Relaxed surfaces of MnAlSi (Pnma)

Miller indices refer to the conventional cell with roughly a = 6.1 Å, b = 3.0 Å, c = 7.8 Å. A slab's termination, or an adsorbate's site, needn't be the most stable one. Unless it was free, the lattice is the bulk crystal's, which may come from another functional.

A (210) slab (20 Al, 20 Mn and 20 Si atoms), relaxed in r2SCAN:
60
Lattice="7.8188 0 0 0 8.5273 0 0 0 22.8279" pbc="T T F"
Al 0.713 2.161 7.026
Al 3.196 6.424 7.026
Al 7.181 0.011 7.086
Al 4.547 4.275 7.086
Mn 1.962 0.006 7.226
Si 3.233 2.068 7.212
Mn 5.745 2.093 7.231
Si 7.058 4.183 7.187
Mn 1.947 4.27 7.226
Si 0.676 6.332 7.212
Mn 5.983 6.357 7.231
Si 4.67 8.446 7.187
Al 3.214 0.005 9.293
Mn 1.991 2.131 9.29
Si 4.663 2.125 9.307
Al 7.148 2.115 9.257
Mn 5.808 4.249 9.297
Al 0.695 4.269 9.293
Si 3.176 4.252 9.268
Mn 1.919 6.395 9.29
Al 4.58 6.379 9.257
Si 7.065 6.389 9.307
Si 0.734 8.515 9.268
Mn 5.92 8.512 9.297
Mn 1.899 0.012 11.414
Al 4.606 0 11.425
Si 7.09 0.005 11.418
Si 0.728 2.138 11.41
Al 3.213 2.142 11.403
Mn 5.92 2.131 11.414
Mn 2.01 4.276 11.414
Si 4.638 4.268 11.418
Al 7.122 4.264 11.425
Al 0.697 6.406 11.403
Si 3.181 6.402 11.41
Mn 5.809 6.394 11.414
Si 3.156 0.017 13.52
Mn 5.828 0.012 13.538
Al 4.604 2.138 13.535
Mn 1.899 2.158 13.531
Si 0.754 4.281 13.52
Mn 5.9 4.276 13.538
Mn 2.011 6.421 13.531
Al 7.124 6.401 13.535
Al 0.671 0.028 13.57
Si 7.085 2.155 13.56
Al 3.239 4.291 13.57
Si 4.643 6.419 13.56
Mn 2.074 0.05 15.596
Si 4.585 0.075 15.616
Mn 5.857 2.137 15.602
Si 3.149 2.224 15.641
Mn 1.836 4.313 15.596
Si 7.143 4.338 15.616
Mn 5.872 6.4 15.602
Si 0.761 6.488 15.641
Al 0.638 2.132 15.742
Al 3.272 6.395 15.742
Al 4.623 4.246 15.802
Al 7.106 8.509 15.802

A (001) slab (8 Al, 8 Mn and 8 Si atoms), relaxed in r2SCAN:
24
Lattice="3.0227 0 0 0 6.014 0 0 0 28.5463" pbc="T T F"
Al 2.267 2.294 7.113
Si 2.267 5.235 7.244
Mn 0.756 0.762 8.385
Mn 0.756 3.734 8.498
Si 2.267 2.234 9.614
Al 2.267 5.259 9.692
Al 0.756 0.773 11.054
Si 0.756 3.747 11.101
Mn 2.267 2.261 12.281
Mn 2.267 5.269 12.356
Si 0.756 0.749 13.53
Al 0.756 3.773 13.585
Al 2.267 2.241 14.961
Si 2.267 5.265 15.017
Mn 0.756 0.745 16.19
Mn 0.756 3.753 16.265
Si 2.267 2.267 17.445
Al 2.267 5.241 17.492
Al 0.756 0.755 18.854
Si 0.756 3.78 18.933
Mn 2.267 2.28 20.048
Mn 2.267 5.252 20.161
Si 0.756 0.779 21.303
Al 0.756 3.72 21.434

A (013) slab (24 Al, 24 Mn and 24 Si atoms), relaxed in r2SCAN:
72
Lattice="6.014 0 0 0 11.9734 0 0 0 24.2902" pbc="T T F"
Al 3.877 1.232 7.069
Al 5.144 7.219 7.069
Si 0.675 1.21 7.17
Al 2.203 3.329 7.171
Si 2.332 7.197 7.17
Al 0.804 9.316 7.171
Si 5.28 3.498 7.256
Mn 0.788 5.338 7.276
Si 3.742 9.485 7.256
Mn 2.219 11.325 7.276
Mn 3.692 5.349 7.385
Mn 5.329 11.336 7.385
Mn 0.742 2.961 9.148
Si 2.231 4.923 9.134
Mn 2.265 8.947 9.148
Si 0.776 10.909 9.134
Al 2.266 1.034 9.158
Mn 3.752 3.019 9.179
Al 5.255 4.961 9.202
Al 0.741 7.021 9.158
Mn 5.269 9.006 9.179
Al 3.766 10.948 9.202
Si 5.267 1.037 9.255
Si 3.754 7.023 9.255
Mn 0.753 0.67 11.129
Si 2.257 2.617 11.073
Al 5.243 2.67 11.124
Mn 2.254 6.656 11.129
Si 0.75 8.604 11.073
Al 3.778 8.657 11.124
Mn 3.753 0.723 11.179
Al 0.774 4.7 11.202
Si 3.742 4.749 11.238
Mn 5.269 6.709 11.179
Al 2.233 10.687 11.202
Si 5.28 10.735 11.238
Si 2.272 0.357 13.052
Al 5.24 0.405 13.088
Mn 2.261 4.383 13.111
Si 0.735 6.344 13.052
Al 3.781 6.392 13.088
Mn 0.746 10.37 13.111
Al 0.771 2.435 13.166
Si 3.757 2.488 13.217
Mn 5.261 4.436 13.161
Al 2.236 8.422 13.166
Si 5.264 8.475 13.217
Mn 3.761 10.423 13.161
Si 0.747 4.069 15.035
Si 2.26 10.056 15.035
Al 0.759 0.145 15.088
Mn 2.262 2.087 15.111
Mn 5.272 2.145 15.142
Al 3.748 4.072 15.133
Al 2.248 6.131 15.088
Mn 0.745 8.074 15.111
Mn 3.749 8.132 15.142
Al 5.273 10.059 15.133
Si 3.783 0.183 15.156
Si 5.238 6.17 15.156
Mn 0.685 5.743 16.905
Mn 2.322 11.73 16.905
Si 0.734 1.607 17.034
Mn 3.795 5.754 17.014
Si 2.273 7.594 17.034
Mn 5.226 11.741 17.014
Al 3.811 1.776 17.12
Si 5.339 3.896 17.12
Al 5.21 7.763 17.12
Si 3.682 9.882 17.12
Al 2.137 3.873 17.221
Al 0.87 9.86 17.221

A (103) slab (20 Al, 20 Mn and 20 Si atoms), relaxed in r2SCAN:
60
Lattice="3.0227 0 0 0 19.6634 0 0 0 26.7606" pbc="T T F"
Al 0.756 16.184 7.161
Si 2.267 7.585 7.9
Mn 2.267 14.389 7.925
Al 0.756 12.484 8.048
Mn 0.756 5.742 8.443
Si 0.756 18.885 8.554
Al 2.267 10.357 8.774
Si 2.267 4.01 8.867
Mn 2.267 17.099 8.946
Al 0.756 1.835 9.35
Mn 0.756 8.51 9.524
Si 0.756 15.202 9.466
Al 2.267 6.646 10.127
Si 2.267 13.191 10.096
Mn 2.267 0.06 10.259
Mn 0.756 11.288 10.628
Si 0.756 4.715 10.756
Al 0.756 17.861 10.754
Mn 2.267 2.858 11.142
Si 2.267 9.483 11.156
Al 2.267 15.925 11.356
Si 0.756 1.029 11.805
Al 0.756 7.556 11.931
Mn 0.756 14.08 11.855
Al 2.267 12.181 12.403
Mn 2.267 5.576 12.499
Si 2.267 18.71 12.602
Al 0.756 3.722 13.004
Si 0.756 10.242 13.149
Mn 0.756 16.795 13.134
Mn 2.267 8.387 13.626
Si 2.267 14.939 13.611
Al 2.267 1.796 13.757
Si 0.756 6.471 14.158
Mn 0.756 19.605 14.262
Al 0.756 13.001 14.357
Al 2.267 17.626 14.83
Mn 2.267 11.102 14.906
Si 2.267 4.489 14.955
Al 0.756 9.257 15.405
Mn 0.756 2.661 15.619
Si 0.756 15.699 15.605
Si 2.267 0.804 16.004
Al 2.267 7.32 16.007
Mn 2.267 13.894 16.132
Mn 0.756 5.458 16.502
Al 0.756 18.536 16.634
Si 0.756 11.991 16.664
Mn 2.267 16.671 17.237
Si 2.267 9.98 17.295
Al 2.267 3.683 17.41
Mn 0.756 8.083 17.814
Si 0.756 1.508 17.894
Al 0.756 14.824 17.987
Si 2.267 6.297 18.206
Mn 2.267 19.439 18.318
Al 2.267 12.698 18.713
Mn 0.756 10.793 18.836
Si 0.756 17.597 18.861
Al 2.267 8.998 19.599
